Relaxed surfaces of Ta4CoC2 (Cmcm)

Miller indices refer to the conventional cell with roughly a = 3.1 Å, b = 10.5 Å, c = 11.1 Å. A slab's termination, or an adsorbate's site, needn't be the most stable one. Unless it was free, the lattice is the bulk crystal's, which may come from another functional.

A (130) slab (20 C, 10 Co and 40 Ta atoms), relaxed in r2SCAN:
70
Lattice="7.0743 0 0 0 11.0885 0 0 0 25.8121" pbc="T T F"
Co 6.948 8.316 7.59
Ta 2.288 8.316 7.716
C 2.839 6.192 7.896
Ta 4.96 6.751 7.883
Ta 4.96 9.882 7.883
C 2.839 10.441 7.896
C 5.703 0.74 8.284
C 5.703 4.805 8.284
Ta 0.734 5.597 8.372
Ta 0.734 11.036 8.372
Ta 3.596 1.229 8.71
Ta 3.596 4.315 8.71
Ta 6.204 2.772 8.863
Co 1.556 2.772 8.954
Co 4.846 8.316 9.693
Ta 0.263 8.316 9.891
Ta 2.872 6.765 10.145
Ta 2.872 9.868 10.145
C 0.75 6.214 10.369
C 0.75 10.418 10.369
Ta 5.702 5.56 10.59
Ta 5.702 11.072 10.59
C 3.616 0.726 10.789
C 3.616 4.818 10.789
Ta 1.513 1.269 11.02
Ta 1.513 4.276 11.02
Co 6.621 2.772 11.204
Ta 4.183 2.772 11.286
Co 2.765 8.316 12.085
Ta 5.195 8.316 12.217
Ta 0.734 6.781 12.471
Ta 0.734 9.852 12.471
C 5.696 6.244 12.69
C 5.696 10.389 12.69
Ta 3.579 0 12.906
Ta 3.579 5.544 12.906
C 1.462 0.7 13.122
C 1.462 4.844 13.122
Ta 6.424 1.237 13.341
Ta 6.424 4.307 13.341
Ta 1.963 2.772 13.595
Co 4.393 2.772 13.727
Ta 2.975 8.316 14.526
Co 0.537 8.316 14.608
Ta 5.645 6.813 14.792
Ta 5.645 9.82 14.792
C 3.542 6.27 15.023
C 3.542 10.363 15.023
Ta 1.456 0.016 15.222
Ta 1.456 5.528 15.222
C 6.408 0.67 15.443
C 6.408 4.874 15.443
Ta 4.286 1.22 15.667
Ta 4.286 4.324 15.667
Ta 6.895 2.772 15.921
Co 2.312 2.772 16.119
Ta 0.954 8.316 16.949
Co 5.602 8.316 16.858
Ta 3.562 6.774 17.102
Ta 3.562 9.859 17.102
Ta 6.424 0.052 17.441
Ta 6.424 5.492 17.441
C 1.455 6.284 17.528
C 1.455 10.349 17.528
C 4.32 0.647 17.916
Ta 2.198 1.207 17.929
Ta 2.198 4.337 17.929
C 4.32 4.897 17.916
Ta 4.87 2.772 18.096
Co 0.21 2.772 18.222

A (023) slab (32 C, 16 Co and 64 Ta atoms), relaxed in r2SCAN:
112
Lattice="6.3149 0 0 1.5787 19.2738 0 0 0 26.9929" pbc="T T F"
Ta 1.578 15.988 7.814
Ta 3.098 18.794 7.901
Ta 6.374 18.794 7.901
Ta 3.157 2.085 7.99
Ta 6.316 2.097 8.005
Ta 3.158 5.664 8.398
Ta 6.315 5.664 8.397
C 1.579 7.083 8.603
C 4.736 7.081 8.599
C 3.124 16.822 8.811
C 6.348 16.826 8.811
Co 1.577 3.686 8.855
Co 4.737 3.683 8.855
Co 1.574 13.678 8.936
C 3.158 0.273 9.072
C 6.315 0.302 9.138
C 1.578 10.138 9.146
C 4.737 10.149 9.147
Co 4.741 13.534 9.085
Ta 3.158 8.558 9.192
Ta 6.314 8.555 9.191
Ta 3.149 11.589 9.539
Ta 6.324 11.578 9.526
Ta 4.735 17.615 9.997
Ta 3.16 15.054 10.143
Ta 6.311 15.063 10.145
Ta 1.58 17.746 10.243
Ta 1.595 1.067 10.509
Ta 4.721 1.07 10.508
Ta 3.157 3.763 10.844
Ta 1.577 6.356 10.807
Ta 4.737 6.353 10.803
Ta 6.316 3.765 10.85
Ta 1.589 9.883 11.384
Ta 4.726 9.889 11.381
C 3.158 11.363 11.688
C 6.315 11.358 11.661
C 6.316 1.85 11.896
C 3.158 1.867 11.901
Co 3.162 7.923 11.855
Co 6.31 7.924 11.854
Ta 1.574 12.891 12.011
Ta 4.741 12.897 11.968
C 1.581 4.619 12.104
C 4.734 4.619 12.103
Co 3.289 17.859 12.093
Co 6.184 17.855 12.088
C 3.146 14.442 12.24
C 6.325 14.449 12.238
Ta 1.582 15.934 12.596
Ta 4.731 15.888 12.598
Ta 1.571 2.721 13.145
Ta 4.744 2.722 13.143
Ta 3.161 0.145 13.227
Ta 6.313 0.053 13.155
Ta 3.158 5.403 13.493
Ta 6.315 5.41 13.499
Ta 1.586 8.092 13.848
Ta 4.728 8.091 13.85
Ta 6.312 10.668 13.766
Ta 3.16 10.761 13.838
Ta 3.154 14.153 14.397
Ta 6.32 14.199 14.395
C 1.59 15.645 14.753
C 4.726 15.638 14.755
C 1.577 6.194 14.889
C 4.738 6.194 14.89
Co 1.447 12.228 14.9
Co 4.867 12.232 14.905
Ta 3.163 17.196 14.982
Ta 6.31 17.19 15.025
Co 3.163 2.889 15.139
Co 6.31 2.89 15.138
C 6.315 8.947 15.092
C 3.157 8.963 15.096
C 1.579 18.724 15.305
C 4.736 18.729 15.332
Ta 1.568 0.93 15.609
Ta 4.747 0.924 15.612
Ta 3.157 7.048 16.142
Ta 6.316 7.051 16.149
Ta 1.58 4.457 16.186
Ta 4.735 4.461 16.19
Ta 1.562 9.746 16.483
Ta 4.752 9.743 16.485
Ta 3.157 12.341 16.75
Ta 1.576 15.033 16.849
Ta 4.74 15.024 16.848
Ta 6.316 12.472 16.996
Ta 1.587 18.498 17.454
Ta 4.727 18.509 17.467
C 1.58 0.676 17.847
C 4.736 0.664 17.846
Ta 3.158 2.258 17.802
Ta 6.315 2.255 17.801
C 3.157 10.511 17.855
C 6.315 10.541 17.921
Co 6.31 16.553 17.908
Co 1.58 7.127 18.138
Co 4.735 7.13 18.138
Co 3.162 16.409 18.057
C 1.612 13.265 18.182
C 4.703 13.261 18.182
C 1.579 3.731 18.39
C 4.737 3.733 18.394
Ta 3.158 5.15 18.596
Ta 6.315 5.149 18.594
Ta 3.157 8.716 18.988
Ta 6.315 8.728 19.003
Ta 1.638 11.293 19.092
Ta 4.677 11.293 19.092
Ta 3.159 14.099 19.178

A (001) slab (4 C, 2 Co and 8 Ta atoms), relaxed in r2SCAN with the first 6 atoms held:
14
Lattice="3.1575 0 0 1.5787 5.2549 0 0 0 24.4555" pbc="T T F"
Ta 1.579 2.42 9.928
Co 3.157 1.143 11.461
Ta 3.157 4.516 11.461
Ta 1.579 2.42 12.994
C 3.157 3.827 13.543
Ta 0 0 14.233
Ta 3.157 2.798 7.545
C 1.579 1.408 7.881
Ta 3.157 0.064 8.729
C 3.157 3.839 9.381
C 1.579 1.443 14.888
Ta 3.157 2.869 15.502
Ta 1.579 0.678 16.839
Co 1.579 4.135 16.981

A (131) slab (20 C, 10 Co and 40 Ta atoms), relaxed in r2SCAN with the first 27 atoms held:
70
Lattice="7.0743 0 0 2.1139 11.3338 0 0 0 26.1012" pbc="T T F"
Ta 2.846 9.878 11.073
C 7.803 10.508 11.428
Ta 5.701 10.997 11.767
Ta 4.952 5.273 12.039
Co 6.958 6.839 12.046
Ta 2.338 6.821 12.131
Ta 7.807 3.968 12.221
C 2.85 4.688 12.151
Ta 6.201 1.116 12.31
C 5.689 3.248 12.29
Co 1.582 1.098 12.396
Ta 3.587 2.663 12.402
Ta 4.952 8.273 12.674
C 2.85 8.762 13.013
Ta 7.807 9.392 13.368
C 5.689 10.023 13.723
Ta 3.587 10.512 14.062
Ta 2.839 4.788 14.334
Co 4.844 6.353 14.34
C 7.81 4.203 14.446
Ta 7.298 6.335 14.425
Ta 5.693 3.483 14.515
Ta 4.087 0.63 14.605
C 3.576 2.763 14.585
Co 6.542 0.612 14.69
Ta 1.473 2.178 14.696
Ta 2.839 7.787 14.968
C 2.88 4.268 7.527
C 7.085 5.665 7.474
Ta 2.137 6.235 7.55
Co 4.122 7.805 7.569
Ta 6.523 7.76 7.7
Co 5.889 2.226 7.826
Ta 4.966 5.026 7.793
Ta 0.796 3.722 7.888
Ta 3.55 2.326 7.953
Ta 2.117 9.233 8.168
C 7.069 9.75 8.326
Ta 4.946 10.256 8.884
C 2.858 10.991 9.013
Ta 5.719 0.124 9.416
Co 2.016 7.359 9.659
Ta 7.098 5.756 9.802
Ta 4.477 7.32 9.838
Ta 1.23 1.547 9.919
C 4.987 5.187 9.882
C 0.738 3.713 10.014
Ta 2.85 4.481 9.954
Co 3.634 1.572 10.137
Ta 5.685 3.116 10.075
Ta 7.099 8.746 10.415
C 4.969 9.25 10.726
C 7.83 8.282 15.302
Ta 5.725 8.918 15.644
C 3.6 9.55 16.006
Ta 8.563 10.028 16.413
Ta 7.822 4.276 16.595
Ta 3.629 2.961 16.669
Co 2.79 5.848 16.653
Ta 5.225 5.849 16.694
Ta 2.032 0.187 16.842
Co 4.457 0.204 16.938
Ta 6.444 1.737 16.872
C 5.717 3.736 16.9
C 1.494 2.277 17.006
Ta 7.796 7.243 17.19
C 5.72 7.735 17.697
Ta 3.574 8.384 17.743
C 8.542 8.872 18.279
Ta 6.534 9.579 18.357
